Relaxed surfaces of Ba4TiTa3O12 (P4/mmm)

Miller indices refer to the conventional cell with roughly a = 8.1 Å, c = 4.1 Å. A slab's termination, or an adsorbate's site, needn't be the most stable one. Unless it was free, the lattice is the bulk crystal's, which may come from another functional.

A (100) slab (8 Ba, 24 O, 6 Ta and 2 Ti atoms), relaxed in PBEsol with the first 16 atoms held:
40
Lattice="4.0471 0 0 0 8.1035 0 0 0 32.0069" pbc="T T F"
Ta 0 0 13.922
O 2.024 0 13.922
O 0 2.028 13.922
Ta 0 4.052 13.922
O 2.024 4.052 13.922
O 0 6.076 13.922
O 0 0 15.937
O 0 4.052 15.947
Ba 2.024 1.971 16.003
Ba 2.024 6.133 16.003
Ti 0 0 17.974
O 2.024 0 17.974
O 0 2.037 17.974
Ta 0 4.052 17.974
O 2.024 4.052 17.974
O 0 6.067 17.974
Ba 2.024 6.079 8.032
O 2.024 4.046 9.833
O 0 2.018 9.884
Ta 0 3.962 9.888
O 0 6.063 9.881
O 2.024 8.037 9.851
Ti 0 0.003 9.971
Ba 2.024 1.961 11.776
Ba 2.024 6.1 11.848
O 0 4.087 11.885
O 0 8.089 11.899
O 0 4.078 19.939
Ba 2.024 1.96 19.988
Ba 2.024 6.134 20.012
O 0 8.076 19.965
O 0 2.03 21.828
O 2.024 4.011 21.942
O 2.024 0.028 21.965
O 0 6.071 21.98
Ta 0 4.073 22.133
Ta 0 8.065 22.114
O 0 0.335 23.919
O 0 3.728 23.931
Ba 2.024 2.008 24.066

A (100) slab (8 Ba, 24 O, 6 Ta and 2 Ti atoms), relaxed in PBEsol with the first 20 atoms held:
40
Lattice="4.0471 0 0 0 8.1035 0 0 0 30.0363" pbc="T T F"
Ta 0 0 11.952
O 2.024 0 11.952
O 0 2.028 11.952
Ta 0 4.052 11.952
O 2.024 4.052 11.952
O 0 6.076 11.952
O 0 0 13.967
Ba 2.024 1.971 14.033
O 0 4.052 13.976
Ba 2.024 6.133 14.033
Ti 0 0 16.003
O 2.024 0 16.003
O 0 2.037 16.003
Ta 0 4.052 16.003
O 2.024 4.052 16.003
O 0 6.067 16.003
O 0 0 18.04
Ba 2.024 1.971 17.974
O 0 4.052 18.031
Ba 2.024 6.133 17.974
O 0 2.061 7.924
O 2.024 4.052 7.917
O 0 6.042 7.924
Ti 0 0 8.019
O 2.024 0 7.961
Ta 0 4.052 8
Ba 2.024 1.964 9.775
Ba 2.024 6.139 9.775
O 0 0 9.924
O 0 4.052 9.915
Ta 0 0 20.069
O 2.024 0 20.077
O 0 2.028 20.077
Ta 0 4.052 20.076
O 2.024 4.052 20.076
O 0 6.075 20.077
O 0 0 22.044
Ba 2.024 2.03 22.042
Ba 2.024 6.074 22.042
O 0 4.052 22.051

A (110) slab (8 Ba, 24 O, 6 Ta and 2 Ti atoms), relaxed in PBEsol with the first 16 atoms held:
40
Lattice="4.0471 0 0 0 11.46 0 0 0 27.2511" pbc="T T F"
Ta 0 0 12.19
O 2.024 0 12.19
Ba 2.024 2.943 12.19
Ti 0 5.73 12.19
O 2.024 5.73 12.19
Ba 2.024 8.517 12.19
O 0 1.431 13.621
O 0 4.29 13.63
O 0 7.17 13.63
O 0 10.029 13.621
Ba 2.024 5.73 14.977
Ba 2.024 0 15.133
Ta 0 2.865 15.055
O 2.024 2.865 15.055
Ta 0 8.595 15.055
O 2.024 8.595 15.055
O 0 1.622 7.86
O 0 9.838 7.86
Ba 2.024 0 8.013
Ta 0 2.716 9.361
O 2.024 2.888 9.365
O 2.024 8.572 9.365
Ta 0 8.744 9.361
Ba 2.024 5.73 9.532
O 0 4.303 10.73
O 0 7.157 10.73
O 0 1.488 10.834
O 0 9.972 10.834
O 0 4.311 16.418
O 0 7.149 16.418
O 0 1.468 16.559
O 0 9.992 16.559
Ti 0 0 17.72
O 2.024 5.73 17.792
O 2.024 0 18.002
Ta 0 5.73 18.034
Ba 2.024 2.968 18.082
Ba 2.024 8.492 18.082
O 0 4.2 19.1
O 0 7.26 19.1

A (001) slab (12 Ba, 36 O, 9 Ta and 3 Ti atoms), relaxed in PBEsol with the first 20 atoms held:
60
Lattice="8.1035 0 0 0 8.1035 0 0 0 25.9176" pbc="T T F"
Ti 0 0 11.947
O 2.037 0 11.947
Ta 4.052 0 11.947
O 6.067 0 11.947
O 0 2.037 11.947
O 4.052 2.028 11.947
Ta 0 4.052 11.947
O 2.028 4.052 11.947
Ta 4.052 4.052 11.947
O 6.076 4.052 11.947
O 0 6.067 11.947
O 4.052 6.076 11.947
O 0 0 13.971
O 4.052 0 13.971
Ba 1.971 1.971 13.971
Ba 6.133 1.971 13.971
O 0 4.052 13.971
O 4.052 4.052 13.971
Ba 1.971 6.133 13.971
Ba 6.133 6.133 13.971
O 2.053 0 7.923
O 6.051 0 7.923
O 4.052 2.034 7.907
O 0 2.053 7.923
O 2.034 4.052 7.907
O 6.069 4.052 7.907
O 0 6.051 7.923
O 4.052 6.069 7.907
Ti 0 0 8.033
Ta 4.052 0 7.994
Ta 0 4.052 7.994
Ta 4.052 4.052 8.01
O 0 0 9.907
O 4.052 0 9.903
Ba 1.973 1.973 9.855
Ba 6.13 1.973 9.855
O 0 4.052 9.903
O 4.052 4.052 9.911
Ba 1.973 6.13 9.855
Ba 6.13 6.13 9.855
Ti 0 0 15.981
O 2.033 0 16.002
Ta 4.052 0 16.02
O 6.071 0 16.002
O 0 2.033 16.002
O 4.052 2.023 16.002
Ta 0 4.052 16.02
O 2.023 4.052 16.002
Ta 4.052 4.052 16.022
O 6.08 4.052 16.002
O 0 6.071 16.002
O 4.052 6.08 16.002
O 0 0 17.942
Ba 1.966 1.966 17.934
Ba 6.137 1.966 17.934
Ba 1.966 6.137 17.934
Ba 6.137 6.137 17.934
O 4.052 0 17.973
O 0 4.052 17.973
O 4.052 4.052 17.952

A (101) slab (12 Ba, 36 O, 9 Ta and 3 Ti atoms), relaxed in PBEsol with the first 26 atoms held:
60
Lattice="8.1035 0 0 0 9.0579 0 0 0 26.6619" pbc="T T F"
Ti 0 1.808 11.521
O 2.037 1.808 11.521
Ta 4.052 1.808 11.521
O 6.067 1.808 11.521
O 0 6.337 11.521
O 4.052 6.337 11.521
O 0 9.044 12.431
O 4.052 9.052 12.427
Ba 1.971 4.475 12.45
Ba 6.133 4.475 12.45
O 0 2.712 13.331
O 4.052 2.712 13.331
Ta 0 7.241 13.331
O 2.028 7.241 13.331
Ta 4.052 7.241 13.331
O 6.076 7.241 13.331
Ba 1.971 0.949 14.211
Ba 6.133 0.949 14.211
O 0 5.439 14.231
O 4.052 5.43 14.235
Ti 0 3.616 15.141
O 2.037 3.616 15.141
Ta 4.052 3.616 15.141
O 6.067 3.616 15.141
O 0 8.145 15.141
O 4.052 8.145 15.141
O 2.051 0.029 7.946
O 6.052 0.029 7.946
Ti 0 8.909 8.127
Ta 4.052 8.913 8.066
O 4.052 7.087 8.614
O 0 7.19 8.789
Ba 1.982 2.713 8.916
Ba 6.121 2.713 8.916
O 4.052 0.945 9.633
O 0 0.885 9.662
O 2.028 5.397 9.67
O 6.075 5.397 9.67
Ta 0 5.463 9.703
Ta 4.052 5.451 9.7
O 0 3.614 10.599
O 4.052 3.617 10.617
Ba 1.99 8.138 10.64
Ba 6.114 8.138 10.64
O 4.052 1.79 15.832
O 0 1.814 15.862
Ba 1.992 6.318 16.418
Ba 6.111 6.318 16.418
O 2.025 0.133 16.833
O 6.079 0.133 16.833
O 0 4.363 16.824
O 4.052 4.362 16.897
Ta 0 0.044 17.098
Ta 4.052 0.016 17.092
O 0 7.38 17.752
O 4.052 7.367 17.756
Ba 2.001 2.692 17.85
Ba 6.103 2.692 17.85
O 0 1.221 18.535
O 4.052 1.239 18.493
